Relaxed structures from a DFT study of the aqueous cleavage of the Si-N bond of Si(OSiH3)3-NHSiH3 (a cluster model of silicon oxynitride) by HF; 3 further explicit waters

They can include metastable forms and fragments. Learned potentials proposed many of the starting structures.

The reactants' complex (1 F, 20 H, 1 N, 6 O and 5 Si atoms, singlet), relaxed in B3LYP-D4 in a continuum of water:
33
pbc="F F F"
Si -1.278 -2.611 -1.089
O -0.95 -1.155 -0.354
Si -0.009 0.15 -0.667
O 1.535 -0.321 -0.378
Si 3.059 0.283 -0.659
O -0.202 0.496 -2.239
Si -0.116 1.594 -3.465
N -0.387 1.475 0.313
Si -1.688 2.611 0.185
F 1.067 1.259 2.889
O 1.42 -2.531 1.453
O -2.32 -0.878 2.142
O 0.168 -0.934 3.262
H -0.042 -3.145 -1.705
H -1.777 -3.526 -0.041
H -2.313 -2.41 -2.129
H 3.999 -0.855 -0.582
H 3.094 0.904 -2.004
H 3.387 1.294 0.372
H 0.901 1.137 -4.438
H -1.441 1.676 -4.119
H 0.264 2.921 -2.923
H 0.14 1.511 1.196
H -1.198 3.996 0.39
H -2.267 2.48 -1.174
H -2.758 2.352 1.185
H 0.687 0.309 3.059
H 2.301 -2.842 1.71
H 1.578 -1.859 0.761
H -1.978 -0.888 1.226
H -2.752 -0.016 2.239
H 0.641 -1.561 2.654
H -0.768 -0.915 2.932

The products' complex (1 F, 20 H, 1 N, 6 O and 5 Si atoms, singlet), relaxed in B3LYP-D4 in a continuum of water:
33
pbc="F F F"
Si -3.324 0.467 0.576
O -1.796 -0.034 0.223
Si -0.421 -0.198 1.161
O 0.399 -1.019 -0.143
Si 1.343 -2.357 -0.142
O -0.256 -1.523 2.164
Si -0.642 -1.851 3.727
N -0.03 0.284 -2.51
Si -1.021 1.802 -2.357
F -1.223 0.674 2.466
O 3.132 0.875 -0.161
O 2.663 0.921 -2.831
O 0.752 1.009 1.128
H -4.162 0.156 -0.608
H -3.383 1.93 0.818
H -3.882 -0.252 1.747
H 0.56 -3.601 0.075
H 2.42 -2.293 0.879
H 1.974 -2.441 -1.485
H -0.18 -3.235 4.001
H 0.043 -0.93 4.669
H -2.106 -1.787 3.958
H -0.382 -0.351 -3.238
H -2.438 1.408 -2.313
H -0.561 2.48 -1.135
H -0.717 2.587 -3.57
H 0.973 0.512 -2.749
H 2.882 0.961 -1.863
H 2.268 0.937 0.322
H 2.8 1.822 -3.161
H 0.03 -0.268 -1.609
H 0.615 1.715 1.775
H 3.67 1.602 0.185

An intermediate (1 F, 20 H, 1 N, 6 O and 5 Si atoms, singlet), relaxed in B3LYP-D4 in a continuum of water:
33
pbc="F F F"
Si 1.955 -1.817 1.513
O 1.209 -0.496 0.857
Si -0.444 -0.435 0.201
O 0.128 -0.116 -1.353
Si -0.748 0.251 -2.714
O -0.664 -2.037 0.608
Si -1.882 -3.133 0.485
N -0.872 0.895 1.246
Si -2.495 1.443 1.551
F -2.092 -0.375 -0.436
O 2.611 1.545 0.339
O 0.593 3.131 0.103
O 2.84 0.306 -1.89
H 1.282 -2.295 2.745
H 3.321 -1.359 1.88
H 2.088 -2.936 0.551
H -1.579 1.462 -2.526
H 0.263 0.534 -3.763
H -1.585 -0.883 -3.165
H -2.264 -3.366 -0.929
H -3.078 -2.705 1.252
H -1.376 -4.403 1.059
H -0.222 1.051 2.017
H -3.072 2.149 0.382
H -3.434 0.371 1.967
H -2.402 2.416 2.672
H 2.054 0.726 0.665
H 1.909 2.279 0.21
H 2.865 1.225 -0.595
H -0.043 2.434 0.401
H 0.361 3.312 -0.821
H 2.88 0.776 -2.737
H 1.894 0.05 -1.774

An intermediate (1 F, 20 H, 1 N, 6 O and 5 Si atoms, singlet), relaxed in B3LYP-D4 in a continuum of water:
33
pbc="F F F"
Si 3.298 0.794 1.045
O 1.848 0.704 0.263
Si 0.789 -0.5 -0.156
O 0.93 -1.295 -1.597
Si 1.73 -2.64 -2.119
O -0.542 -0.82 0.796
Si -0.666 -1.544 2.287
N -0.238 0.885 -1.069
Si 0.719 2.021 -2.088
F 1.73 -1.682 0.676
O -3.091 -0.808 -0.419
O -3.871 1.256 1.214
O -1.426 2.494 1.012
H 4.316 -0.048 0.373
H 3.724 2.212 0.992
H 3.164 0.376 2.461
H 3.19 -2.509 -1.897
H 1.467 -2.757 -3.572
H 1.232 -3.857 -1.435
H -2.043 -1.274 2.76
H -0.46 -3.008 2.192
H 0.311 -0.953 3.23
H -0.719 1.444 -0.331
H -0.173 2.494 -3.17
H 1.879 1.315 -2.663
H 1.131 3.152 -1.236
H -0.986 0.447 -1.618
H -2.19 -0.885 -0.041
H -3.502 -1.673 -0.269
H -3.706 0.493 0.607
H -4.579 1.768 0.795
H -2.317 2.085 1.139
H -0.948 2.313 1.835
